Relaxed structures from a DFT study of an adatom of Sb on free-standing monolayer 1T-HfS2

They can include metastable forms and reference structures, such as a clean host or a free molecule. Learned potentials proposed many of the starting structures, and made any amorphous part.

A slab (Hf36S72Sb, net moment 1 μB), relaxed in HSE06:
109
Lattice="21.8967 0 0 -10.9484 18.9631 0 0 0 19" pbc="T T F"
S 5.478 7.366 7.05
S 9.125 7.371 7.05
S 12.772 7.372 7.049
S 16.419 7.366 7.049
S -3.651 10.533 7.026
S 0 10.528 7.021
S 3.652 10.533 7.027
S 7.305 10.543 7.042
S 14.592 10.543 7.042
S -1.828 13.697 7.026
S 1.828 13.697 7.026
S 0 16.857 7.038
S 5.452 1.052 7.121
S 9.118 1.054 7.062
S 12.779 1.054 7.061
S 16.445 1.052 7.12
S 3.677 4.198 7.09
S 7.289 4.201 7.081
S 10.949 4.211 7.057
S 14.608 4.201 7.079
S 18.22 4.198 7.088
S -1.819 7.352 7.058
S 1.82 7.351 7.058
S 10.949 10.553 7.057
S -5.483 13.709 7.052
S 5.483 13.708 7.052
S 9.131 13.725 7.097
S 12.766 13.725 7.097
S -7.318 16.872 7.113
S -3.662 16.858 7.06
S 3.663 16.858 7.059
S 7.319 16.872 7.113
S 0.001 4.154 7.16
S 1.71 0.987 7.34
S 20.188 0.987 7.339
S 10.949 16.996 7.325
Hf 1.922 3.183 8.514
Hf 9.134 3.158 8.496
Hf 12.763 3.158 8.495
Hf 19.975 3.183 8.512
Hf -3.659 6.348 8.507
Hf 0 6.321 8.526
Hf 3.66 6.348 8.508
Hf 7.306 6.327 8.491
Hf 10.949 6.327 8.488
Hf 14.591 6.327 8.49
Hf -5.482 9.493 8.462
Hf -1.825 9.485 8.457
Hf 1.825 9.485 8.457
Hf 5.483 9.493 8.462
Hf 9.125 9.488 8.477
Hf 12.773 9.488 8.476
Hf -3.651 12.643 8.464
Hf 0 12.642 8.453
Hf 3.652 12.643 8.464
Hf 10.949 12.646 8.523
Hf -7.301 12.654 8.492
Hf 7.301 12.654 8.492
Hf -5.482 15.799 8.515
Hf -1.825 15.797 8.47
Hf 1.826 15.797 8.469
Hf 5.482 15.799 8.514
Hf -3.647 18.946 8.502
Hf 3.647 18.947 8.501
Hf 0 18.955 8.477
Hf 5.512 3.155 8.565
Hf 16.385 3.155 8.563
Hf 9.137 15.811 8.57
Hf 12.76 15.811 8.571
Hf -7.295 18.953 8.582
Hf 7.296 18.953 8.581
Hf 0 0.003 9.095
S 10.949 2.097 9.926
S 5.488 5.292 9.944
S 9.13 5.271 9.923
S 12.768 5.271 9.923
S 16.409 5.292 9.943
S 0 8.449 9.91
S 7.298 8.437 9.911
S 10.949 8.432 9.913
S 14.6 8.437 9.91
S -3.651 8.452 9.908
S 3.651 8.452 9.909
S -5.461 11.581 9.905
S -1.82 11.586 9.889
S 1.82 11.586 9.89
S 5.462 11.581 9.905
S 9.114 11.575 9.928
S 12.783 11.575 9.928
S -3.631 14.733 9.913
S 0 14.737 9.897
S 3.631 14.733 9.912
S -1.81 17.894 9.918
S 1.811 17.894 9.918
S 3.676 2.132 10.014
S 7.329 2.096 9.956
S 14.569 2.096 9.955
S 18.221 2.133 10.013
S -1.855 5.312 9.95
S 1.855 5.313 9.951
S -7.262 14.712 9.962
S 7.263 14.713 9.962
S 10.949 14.708 10.002
S -5.424 17.888 9.971
S 5.425 17.889 9.97
S 0 2.41 10.126
S -8.932 17.793 10.134
S 8.932 17.793 10.134
Sb 0.001 0.825 11.979

A slab (Hf36S72Sb, net moment 3 μB), relaxed in HSE06:
109
Lattice="21.8967 0 0 -10.9484 18.9631 0 0 0 19" pbc="T T F"
S 20.065 1.049 6.85
S 3.687 4.235 6.83
S 18.21 4.235 6.83
S 10.949 16.812 6.829
S 1.832 1.049 6.85
S 5.483 1.061 6.879
S 9.126 1.058 6.896
S 12.771 1.058 6.896
S 16.413 1.061 6.878
S 0 4.222 6.85
S 7.307 4.221 6.899
S 10.948 4.219 6.904
S 14.59 4.221 6.899
S -1.836 7.378 6.878
S 1.836 7.378 6.878
S 5.484 7.377 6.898
S 9.127 7.376 6.911
S 12.77 7.376 6.911
S 16.413 7.377 6.898
S -3.654 10.534 6.895
S 0 10.535 6.888
S 3.654 10.534 6.895
S 7.303 10.532 6.903
S 10.948 10.531 6.91
S 14.594 10.532 6.903
S -5.477 13.691 6.895
S -1.825 13.695 6.896
S 1.826 13.695 6.896
S 5.477 13.691 6.895
S 9.126 13.685 6.898
S 12.771 13.685 6.898
S -7.301 16.844 6.879
S 7.301 16.844 6.878
S -3.649 16.856 6.888
S 0 16.857 6.896
S 3.649 16.856 6.888
Hf 1.887 3.196 8.211
Hf 20.01 3.196 8.211
Hf 10.948 18.891 8.21
Hf 3.649 0 8.289
Hf 7.297 -0.001 8.32
Hf 10.948 0 8.33
Hf 14.6 -0.001 8.32
Hf 18.248 0 8.289
Hf 5.487 3.162 8.324
Hf 9.126 3.159 8.333
Hf 12.771 3.159 8.333
Hf 16.41 3.162 8.324
Hf -3.657 6.331 8.324
Hf 0 6.32 8.289
Hf 3.657 6.331 8.324
Hf 7.301 6.322 8.338
Hf 10.948 6.321 8.346
Hf 14.595 6.322 8.338
Hf -5.474 9.484 8.333
Hf -1.823 9.48 8.32
Hf 1.824 9.48 8.32
Hf 5.475 9.483 8.333
Hf 9.124 9.481 8.346
Hf 12.773 9.482 8.346
Hf -7.297 12.64 8.332
Hf -3.65 12.642 8.329
Hf 0 12.641 8.327
Hf 3.65 12.641 8.329
Hf 7.298 12.64 8.332
Hf 10.948 12.639 8.337
Hf -9.119 15.791 8.324
Hf -5.475 15.804 8.32
Hf -1.826 15.803 8.327
Hf 1.826 15.803 8.327
Hf 5.475 15.804 8.32
Hf 9.119 15.791 8.324
S 0 2.106 9.694
S 3.625 2.115 9.721
S 18.272 2.115 9.72
S -1.82 5.242 9.72
S 1.82 5.242 9.72
S 0 8.412 9.746
S -9.143 17.926 9.72
S -5.487 17.917 9.746
S 5.488 17.917 9.746
S 9.143 17.926 9.72
S 7.292 2.105 9.765
S 10.949 2.103 9.767
S 14.605 2.105 9.764
S 5.466 5.263 9.762
S 9.122 5.263 9.774
S 12.776 5.263 9.774
S 16.431 5.263 9.761
S -3.644 8.423 9.764
S 3.644 8.423 9.764
S 7.294 8.428 9.774
S 10.949 8.428 9.781
S 14.603 8.428 9.773
S -5.471 11.59 9.767
S -1.824 11.584 9.758
S 1.824 11.584 9.758
S 5.471 11.59 9.767
S 9.121 11.592 9.774
S 12.776 11.592 9.773
S 0 14.749 9.761
S -7.3 14.756 9.764
S -3.652 14.751 9.759
S 3.653 14.752 9.759
S 7.301 14.756 9.764
S 10.948 14.758 9.761
S -1.828 17.91 9.759
S 1.829 17.91 9.759
Sb 0.003 2.098 12.171

A slab (Hf36S72Sb, charge -1), relaxed in r2SCAN+rVV10:
109
Lattice="21.7999 0 0 -10.8999 18.8793 0 0 0 19" pbc="T T F"
S 5.435 7.306 7.236
S 9.079 7.292 7.208
S 12.723 7.312 7.222
S 3.618 10.522 7.238
S 7.252 10.479 7.189
S 10.911 10.482 7.186
S 14.549 10.518 7.224
S 9.086 13.624 7.237
S 7.245 4.129 7.328
S 10.91 4.131 7.318
S -1.812 7.334 7.293
S 1.802 7.327 7.273
S 16.365 7.332 7.256
S -3.625 10.526 7.257
S 0.001 10.527 7.265
S -5.443 13.694 7.332
S -1.809 13.683 7.333
S 1.821 13.699 7.348
S 5.436 13.719 7.331
S 12.734 13.706 7.315
S 9.087 1.007 7.407
S -0.038 4.133 7.445
S 3.604 4.138 7.386
S 18.21 4.145 7.422
S 14.545 4.151 7.353
S -3.642 16.794 7.417
S 0.025 16.793 7.425
S 5.393 1.004 7.467
S 12.783 0.998 7.466
S -7.291 16.823 7.482
S 3.674 16.826 7.508
S 7.263 16.939 7.614
S 10.915 16.92 7.588
S 1.685 0.964 7.685
S 16.503 0.95 7.691
S 19.985 0.954 7.859
Hf 5.445 9.425 8.632
Hf 9.082 9.426 8.601
Hf 12.721 9.426 8.623
Hf 3.618 6.28 8.723
Hf 7.259 6.285 8.676
Hf 10.903 6.287 8.669
Hf 14.543 6.287 8.703
Hf 1.824 9.448 8.682
Hf -5.454 9.451 8.667
Hf -1.813 9.451 8.686
Hf -7.269 12.59 8.715
Hf -3.631 12.597 8.739
Hf 0.008 12.599 8.747
Hf 3.644 12.594 8.733
Hf 7.258 12.563 8.672
Hf 10.911 12.56 8.673
Hf 9.09 15.658 8.712
Hf 5.438 3.141 8.834
Hf 9.082 3.14 8.782
Hf 12.722 3.144 8.813
Hf 16.353 3.13 8.846
Hf -3.647 6.317 8.754
Hf 0.009 6.309 8.763
Hf -1.81 15.74 8.834
Hf 1.801 3.123 8.898
Hf -5.466 15.737 8.858
Hf 1.846 15.742 8.879
Hf 5.503 15.735 8.918
Hf 12.684 15.722 8.892
Hf -3.643 18.875 8.865
Hf 0.018 18.876 8.868
Hf 14.584 0.008 9
Hf -1.832 3.209 8.991
Hf -7.302 18.875 8.988
Hf 10.842 18.873 9.411
Hf 18.285 0.034 9.472
S 9.085 5.282 10.142
S -3.642 8.446 10.136
S 0.005 8.444 10.144
S 3.648 8.422 10.111
S 7.276 8.399 10.072
S 10.894 8.398 10.067
S 14.521 8.422 10.096
S -5.453 11.518 10.141
S 5.459 11.485 10.111
S 9.087 11.476 10.076
S 12.715 11.487 10.102
S 5.464 5.294 10.178
S 12.704 5.296 10.162
S 1.84 5.361 10.226
S 16.32 5.354 10.2
S -1.816 11.53 10.158
S 1.824 11.519 10.154
S 7.271 14.511 10.221
S 10.904 14.523 10.215
S -3.623 14.646 10.243
S 7.283 2.122 10.263
S 10.89 2.128 10.258
S 14.503 2.166 10.332
S -1.825 5.401 10.269
S -7.251 14.606 10.256
S -0.006 14.648 10.253
S 3.63 14.611 10.276
S -5.413 17.802 10.342
S -1.813 17.821 10.293
S 3.666 2.145 10.354
S 1.788 17.813 10.352
S 18.057 2.436 10.507
S 0.072 2.459 10.538
S -8.991 17.714 10.51
S 5.39 17.747 10.532
S 9.021 17.23 10.563
Sb 20.247 0.411 11.814

A slab (Hf36S72Sb, charge -1), relaxed in r2SCAN+rVV10:
109
Lattice="21.7999 0 0 -10.8999 18.8793 0 0 0 19" pbc="T T F"
S 12.697 1.05 7.202
S 9.044 1.061 7.244
S 16.335 1.067 7.248
S 10.854 4.222 7.218
S 14.528 4.216 7.2
S 16.379 7.348 7.234
S 12.692 7.367 7.228
S 0.017 16.762 7.247
S 7.197 4.216 7.329
S 18.229 4.184 7.324
S -1.769 7.328 7.337
S 9.032 7.388 7.317
S -3.6 10.485 7.263
S 0.039 10.48 7.338
S 10.866 10.525 7.346
S 14.531 10.511 7.257
S -5.455 13.65 7.291
S -1.786 13.626 7.271
S 3.692 16.739 7.337
S -3.654 16.785 7.276
S 5.383 1.059 7.386
S 1.817 7.337 7.416
S 5.413 7.373 7.403
S 3.65 10.514 7.422
S 1.868 13.617 7.352
S 12.694 13.703 7.41
S -7.339 16.79 7.435
S 0.017 4.164 7.481
S 3.563 4.177 7.463
S 7.252 10.578 7.458
S 5.502 13.659 7.504
S 20.103 1.004 7.585
S 7.394 16.71 7.61
S 1.674 0.987 7.677
S 9.069 13.826 7.679
S 10.813 16.84 7.849
Hf 10.881 0.012 8.644
Hf 12.701 3.16 8.616
Hf 14.519 6.312 8.635
Hf 7.242 0.001 8.727
Hf 14.505 0.013 8.685
Hf 18.102 0.051 8.716
Hf 9.069 3.152 8.683
Hf 16.329 3.177 8.687
Hf -3.635 6.298 8.725
Hf 10.892 6.307 8.675
Hf -5.447 9.439 8.674
Hf -1.81 9.444 8.745
Hf 12.711 9.461 8.704
Hf -7.258 12.57 8.75
Hf -3.626 12.591 8.689
Hf -1.809 15.744 8.689
Hf 1.825 15.746 8.741
Hf 5.435 3.147 8.832
Hf 7.257 6.303 8.78
Hf 1.822 9.45 8.834
Hf 9.08 9.454 8.807
Hf 0.011 12.595 8.753
Hf 10.882 12.608 8.833
Hf -5.434 15.74 8.762
Hf 3.598 0.005 8.895
Hf 19.953 3.131 8.895
Hf -0.009 6.285 8.859
Hf 3.621 6.296 8.862
Hf 5.453 9.465 8.862
Hf 3.652 12.616 8.878
Hf 5.475 15.786 8.916
Hf 1.792 3.127 8.983
Hf 7.295 12.636 8.99
Hf -9.038 15.696 8.972
Hf 10.861 18.845 9.397
Hf 9.169 15.828 9.465
S 10.905 2.111 10.085
S 14.478 2.138 10.091
S 9.111 5.237 10.146
S 12.714 5.245 10.078
S 16.303 5.277 10.114
S -3.655 8.407 10.149
S 14.548 8.376 10.104
S -5.413 11.514 10.138
S -3.592 14.67 10.147
S -1.789 17.835 10.119
S 1.772 17.871 10.122
S 7.309 2.094 10.182
S 18.029 2.188 10.223
S -0.029 8.427 10.246
S 10.933 8.365 10.162
S 12.791 11.469 10.195
S -1.827 11.551 10.164
S -0.016 14.707 10.161
S -5.343 17.8 10.225
S 5.3 17.925 10.227
S 3.685 2.11 10.349
S -1.878 5.305 10.261
S 1.809 5.298 10.339
S 5.474 5.254 10.26
S 3.625 8.406 10.289
S 7.284 8.377 10.253
S 5.42 11.529 10.345
S 9.125 11.488 10.322
S 1.781 11.557 10.254
S -7.143 14.607 10.262
S 3.567 14.724 10.277
S -0.057 2.242 10.507
S 11.135 14.431 10.494
S 7.164 14.679 10.526
S -8.743 17.715 10.529
S 8.528 18.08 10.564
Sb 10.49 17.341 11.8

A slab (Hf36S72Sb, charge -1, net moment 2 μB), relaxed in r2SCAN+rVV10:
109
Lattice="21.7999 0 0 -10.8999 18.8793 0 0 0 19" pbc="T T F"
S 3.64 10.489 7.048
S 1.826 13.641 7.038
S 0.003 16.788 7.048
S 5.429 1.047 7.119
S 9.078 1.055 7.062
S 12.724 1.061 7.062
S 16.354 1.083 7.087
S 0.005 4.179 7.131
S 3.62 4.18 7.119
S 7.256 4.19 7.083
S 10.905 4.201 7.067
S 14.552 4.198 7.093
S 18.185 4.185 7.13
S -1.807 7.335 7.083
S 1.816 7.333 7.078
S 5.451 7.336 7.063
S 9.09 7.345 7.067
S 12.724 7.347 7.07
S 16.359 7.342 7.081
S -3.629 10.492 7.066
S 0.005 10.488 7.052
S 7.28 10.49 7.062
S 10.911 10.505 7.093
S 14.537 10.497 7.081
S -5.451 13.648 7.082
S -1.815 13.641 7.052
S 9.114 13.624 7.087
S 5.47 13.651 7.065
S 12.715 13.658 7.13
S -7.279 16.796 7.13
S -3.642 16.788 7.077
S 3.656 16.792 7.065
S 7.316 16.811 7.154
S 1.716 0.992 7.314
S 20.093 0.998 7.322
S 10.91 16.904 7.322
Hf 7.265 0.002 8.522
Hf 10.899 0.009 8.486
Hf 14.517 0.003 8.52
Hf 18.104 0.074 8.521
Hf 9.089 3.152 8.504
Hf 12.719 3.156 8.51
Hf -3.621 6.305 8.531
Hf 0.012 6.293 8.543
Hf 3.633 6.292 8.522
Hf 7.274 6.297 8.504
Hf 10.906 6.298 8.51
Hf 14.536 6.305 8.519
Hf -5.442 9.446 8.509
Hf -1.807 9.445 8.502
Hf 1.826 9.444 8.494
Hf 5.457 9.436 8.487
Hf 9.091 9.439 8.51
Hf 12.727 9.438 8.519
Hf -7.251 12.593 8.53
Hf -3.624 12.593 8.502
Hf 0.009 12.593 8.482
Hf 3.643 12.593 8.478
Hf 7.26 12.573 8.52
Hf 9.115 15.643 8.522
Hf -5.445 15.745 8.542
Hf -1.809 15.74 8.493
Hf 1.826 15.739 8.478
Hf 5.461 15.741 8.533
Hf 3.628 0.011 8.592
Hf 1.822 3.138 8.592
Hf -1.809 3.159 8.597
Hf 5.455 3.151 8.553
Hf 16.344 3.181 8.577
Hf 10.926 12.566 8.577
Hf -9.068 15.735 8.597
Hf 0.004 0.002 9.048
S 10.905 2.098 9.94
S 9.091 5.25 9.948
S 0.013 8.419 9.947
S 3.644 8.413 9.939
S 7.269 8.397 9.94
S -1.798 11.55 9.935
S 5.443 11.534 9.937
S 1.827 11.55 9.922
S -3.603 14.683 9.946
S 0.016 14.688 9.922
S 3.628 14.682 9.932
S -1.793 17.83 9.939
S 1.809 17.827 9.937
S 3.674 2.122 10.032
S 7.292 2.102 9.963
S 14.518 2.102 9.967
S 18.143 2.109 10.032
S -1.816 5.296 9.999
S 1.837 5.296 9.996
S 5.466 5.266 9.963
S 12.721 5.252 9.953
S 16.353 5.275 9.986
S -3.62 8.414 9.954
S 10.907 8.392 9.953
S 14.548 8.401 9.957
S -5.424 11.539 9.953
S 9.079 11.524 9.968
S 12.744 11.527 9.986
S 7.253 14.646 9.97
S -7.221 14.66 9.999
S 10.898 14.66 10.032
S -5.396 17.824 9.996
S 5.41 17.839 9.97
S 0.01 2.307 10.143
S -8.897 17.735 10.143
S 8.84 17.691 10.119
Sb 10.209 18.482 11.962

A slab (Hf36S72Sb, charge -1), relaxed in HSE06:
109
Lattice="21.8967 0 0 -10.9484 18.9631 0 0 0 19" pbc="T T F"
S 12.756 1.047 7.17
S 9.088 1.062 7.214
S 16.412 1.061 7.218
S 10.903 4.239 7.189
S 14.595 4.231 7.166
S 12.748 7.4 7.205
S 16.459 7.374 7.211
S -3.611 10.522 7.244
S 14.596 10.555 7.24
S -1.791 13.675 7.248
S 0.02 16.827 7.22
S -3.667 16.851 7.249
S 7.231 4.234 7.308
S 18.324 4.191 7.308
S -1.768 7.348 7.327
S 9.071 7.422 7.303
S 0.043 10.514 7.324
S 10.913 10.577 7.345
S -5.478 13.702 7.271
S 1.878 13.665 7.333
S 3.71 16.802 7.314
S 5.417 1.061 7.358
S 1.825 7.357 7.413
S 5.434 7.399 7.396
S 3.667 10.549 7.414
S 12.744 13.766 7.411
S -7.373 16.852 7.418
S 0.021 4.166 7.49
S 3.571 4.186 7.459
S 7.284 10.62 7.456
S 5.529 13.707 7.494
S 20.214 0.989 7.602
S 7.432 16.768 7.607
S 1.663 0.976 7.696
S 9.111 13.882 7.693
S 10.854 16.913 7.876
Hf 10.93 0.004 8.609
Hf 12.759 3.17 8.58
Hf 16.404 3.187 8.649
Hf 10.942 6.331 8.648
Hf 14.586 6.336 8.601
Hf -5.469 9.476 8.649
Hf 14.567 0.005 8.651
Hf 18.182 0.041 8.685
Hf 9.112 3.162 8.653
Hf -3.647 6.317 8.703
Hf -1.816 9.476 8.727
Hf 12.769 9.501 8.684
Hf -7.29 12.626 8.728
Hf -3.641 12.639 8.666
Hf 0.011 12.641 8.731
Hf -5.456 15.805 8.734
Hf -1.816 15.804 8.658
Hf 1.832 15.806 8.711
Hf -3.669 18.958 8.695
Hf 5.463 3.155 8.806
Hf 7.29 6.327 8.762
Hf 1.83 9.481 8.823
Hf 9.124 9.494 8.797
Hf 10.935 12.668 8.846
Hf 3.618 -0.002 8.862
Hf 20.045 3.128 8.893
Hf -0.007 6.301 8.857
Hf 3.638 6.314 8.855
Hf 5.477 9.499 8.853
Hf 3.667 12.662 8.862
Hf 5.495 15.847 8.898
Hf 1.803 3.123 8.989
Hf 7.326 12.683 8.988
Hf -9.076 15.773 8.981
Hf 9.189 15.884 9.477
Hf 10.91 18.884 9.466
S 10.958 2.113 10.045
S 14.544 2.141 10.048
S 12.775 5.261 10.041
S 7.349 2.095 10.148
S 9.157 5.252 10.117
S 16.372 5.291 10.079
S -3.673 8.436 10.123
S 10.986 8.393 10.139
S 14.616 8.403 10.072
S -5.435 11.557 10.111
S -1.835 11.595 10.139
S -3.603 14.73 10.116
S -0.016 14.767 10.13
S -1.792 17.909 10.082
S 1.782 17.945 10.085
S 18.095 2.19 10.192
S -1.891 5.319 10.247
S 5.505 5.267 10.24
S 7.319 8.405 10.236
S -0.03 8.457 10.232
S 12.858 11.509 10.18
S 1.787 11.602 10.235
S -7.161 14.667 10.242
S -5.362 17.874 10.191
S 5.326 18.005 10.194
S 3.717 2.107 10.326
S 1.82 5.313 10.333
S 3.641 8.435 10.277
S 9.163 11.53 10.317
S 5.438 11.572 10.333
S 3.577 14.783 10.253
S -0.056 2.239 10.517
S 11.207 14.491 10.5
S 7.168 14.734 10.52
S -8.771 17.805 10.508
S 8.587 18.203 10.543
Sb 10.387 17.244 11.834

A slab (Hf36S72Sb, charge -2, net moment 1 μB), relaxed in r2SCAN+rVV10:
109
Lattice="21.7999 0 0 -10.8999 18.8793 0 0 0 19" pbc="T T F"
S 9.067 1.024 7.237
S 7.275 4.191 7.207
S 10.924 4.206 7.233
S 5.449 7.36 7.204
S 9.118 7.371 7.224
S 7.287 10.52 7.246
S 5.398 1.004 7.33
S 12.731 1.042 7.27
S 3.639 4.196 7.26
S 1.738 7.312 7.343
S 12.771 7.366 7.319
S 3.598 10.488 7.253
S 10.941 10.541 7.335
S -1.852 13.609 7.339
S 1.787 13.619 7.274
S 5.454 13.659 7.287
S -3.676 16.751 7.334
S -0.025 16.759 7.271
S 3.643 16.783 7.304
S 16.415 1.034 7.428
S 14.571 4.209 7.355
S -3.63 10.463 7.424
S -0.05 10.456 7.35
S 14.569 10.506 7.403
S -5.464 13.638 7.413
S 9.115 13.693 7.391
S -1.831 7.285 7.505
S 16.423 7.312 7.463
S 12.724 13.706 7.466
S -7.312 16.787 7.482
S 7.301 16.85 7.46
S 1.712 0.978 7.591
S -0.132 4.117 7.625
S 18.327 4.112 7.682
S 10.905 16.929 7.675
S 20.06 1.092 7.854
Hf 9.096 3.152 8.645
Hf 7.277 6.303 8.624
Hf 7.265 0.003 8.729
Hf 10.892 0.001 8.684
Hf 12.726 3.144 8.715
Hf 5.476 3.153 8.695
Hf 3.649 6.311 8.691
Hf 10.907 6.296 8.683
Hf 1.818 9.429 8.745
Hf 5.46 9.452 8.651
Hf 9.086 9.453 8.691
Hf 3.632 12.579 8.698
Hf 7.271 12.608 8.737
Hf -1.822 15.728 8.749
Hf 1.811 15.728 8.704
Hf 14.508 0.004 8.769
Hf 1.881 3.177 8.753
Hf 16.363 3.155 8.846
Hf 14.538 6.292 8.816
Hf 12.721 9.446 8.787
Hf -3.634 12.579 8.834
Hf -0.004 12.576 8.756
Hf 10.899 12.602 8.84
Hf 5.442 15.721 8.78
Hf 3.631 0.033 8.904
Hf 0.024 6.249 8.926
Hf -5.438 9.427 8.868
Hf -1.808 9.413 8.88
Hf -7.267 12.597 8.865
Hf -5.459 15.746 8.858
Hf 9.094 15.76 8.912
Hf 18.186 6.245 8.995
Hf -9.096 15.765 8.987
Hf 7.207 18.867 9.008
Hf -0.01 0.049 9.383
Hf 20.018 3.025 9.466
S 7.312 2.123 10.126
S 10.873 2.097 10.115
S 5.505 5.275 10.1
S 9.078 5.25 10.091
S 3.683 8.414 10.132
S 7.268 8.383 10.093
S 5.433 11.513 10.132
S 14.429 2.076 10.215
S 3.778 2.168 10.24
S 12.671 5.234 10.173
S 1.966 5.341 10.246
S 10.873 8.376 10.159
S 1.837 11.543 10.167
S 9.053 11.505 10.191
S 7.181 14.606 10.245
S -3.594 14.694 10.248
S 0.008 14.688 10.176
S 3.595 14.656 10.162
S -1.799 17.843 10.155
S 1.769 17.815 10.158
S 16.28 5.242 10.336
S 0.059 8.433 10.283
S 14.507 8.388 10.261
S -5.437 11.541 10.293
S 12.708 11.516 10.271
S -1.788 11.562 10.261
S -7.22 14.667 10.345
S 5.314 17.767 10.287
S -5.371 17.853 10.269
S -3.632 8.425 10.353
S 10.885 14.635 10.361
S 17.828 2.046 10.514
S -1.779 5.338 10.534
S -8.933 17.807 10.51
S 0.478 2.474 10.598
S 8.811 17.586 10.558
Sb 20.684 1.057 11.796

A slab (Hf36S72Sb, charge +2, net moment 1 μB), relaxed in HSE06:
109
Lattice="21.8967 0 0 -10.9484 18.9631 0 0 0 19" pbc="T T F"
S 5.547 1.107 7.223
S 12.789 13.645 7.18
S 9.109 13.706 7.23
S -7.279 16.886 7.171
S -3.583 16.921 7.227
S 10.896 16.922 7.176
S 1.797 1.02 7.298
S 9.158 1.092 7.304
S 12.778 1.087 7.339
S 16.404 1.087 7.343
S 20.001 1.102 7.283
S -0.029 4.217 7.31
S 3.64 4.221 7.276
S 7.318 4.235 7.296
S 10.964 4.232 7.338
S 18.224 4.228 7.349
S -1.852 7.381 7.319
S 1.806 7.383 7.282
S 5.47 7.381 7.278
S 9.134 7.376 7.303
S 12.776 7.374 7.346
S -3.679 10.54 7.317
S -0.021 10.546 7.286
S 3.633 10.546 7.271
S 7.292 10.538 7.262
S 10.955 10.511 7.279
S 14.588 10.481 7.291
S -5.534 13.717 7.306
S -1.842 13.714 7.284
S 1.809 13.719 7.282
S 5.455 13.718 7.263
S 0.009 16.891 7.301
S 3.637 16.894 7.304
S 7.264 16.903 7.275
S 14.594 4.233 7.368
S 16.405 7.38 7.353
Hf 12.709 15.785 8.386
Hf 3.764 0.08 8.555
Hf 21.747 0.082 8.63
Hf 14.577 12.501 8.639
Hf 9.066 15.808 8.649
Hf -5.365 15.892 8.559
Hf 7.371 0.061 8.725
Hf 1.821 3.185 8.708
Hf 5.488 3.224 8.713
Hf -0.002 6.344 8.725
Hf 3.638 6.345 8.703
Hf 7.294 6.349 8.722
Hf -1.824 9.499 8.73
Hf 1.816 9.497 8.714
Hf 5.455 9.494 8.699
Hf 9.096 9.486 8.708
Hf -0.003 12.65 8.709
Hf 3.634 12.65 8.7
Hf 7.27 12.645 8.673
Hf 10.907 12.619 8.651
Hf -3.648 12.656 8.718
Hf -1.78 15.813 8.719
Hf 1.829 15.814 8.726
Hf 5.447 15.807 8.707
Hf 10.97 0.024 8.761
Hf 14.578 0.019 8.772
Hf 18.177 0.015 8.772
Hf -1.855 3.22 8.782
Hf 9.138 3.197 8.759
Hf 12.772 3.18 8.8
Hf 16.403 3.181 8.807
Hf -3.659 6.335 8.775
Hf 10.937 6.324 8.773
Hf 14.589 6.324 8.81
Hf 12.734 9.443 8.778
Hf -5.454 9.456 8.79
S 11.005 14.803 10.01
S 0.001 2.078 10.141
S 3.661 2.076 10.096
S 1.826 5.264 10.147
S 3.641 8.44 10.14
S 7.283 8.455 10.148
S 1.815 11.604 10.143
S 5.473 11.607 10.126
S 9.123 11.627 10.115
S 12.754 11.638 10.127
S -3.689 14.806 10.103
S 3.649 14.752 10.15
S 7.315 14.76 10.114
S -7.326 14.854 10.086
S -9.066 17.867 10.082
S -5.489 17.923 10.07
S 9.141 17.9 10.12
S 7.285 2.125 10.161
S 10.933 2.119 10.206
S 14.589 2.11 10.227
S 18.249 2.109 10.209
S -1.815 5.29 10.201
S 5.459 5.285 10.151
S 9.1 5.292 10.189
S 12.753 5.288 10.228
S 16.425 5.288 10.231
S -0.002 8.445 10.159
S -3.641 8.453 10.206
S 10.913 8.457 10.192
S 14.582 8.457 10.215
S -5.516 11.634 10.151
S -1.844 11.62 10.155
S -0.008 14.758 10.157
S -1.834 17.921 10.164
S 1.818 17.908 10.191
S 5.466 17.896 10.189
Sb -8.357 16.269 11.829
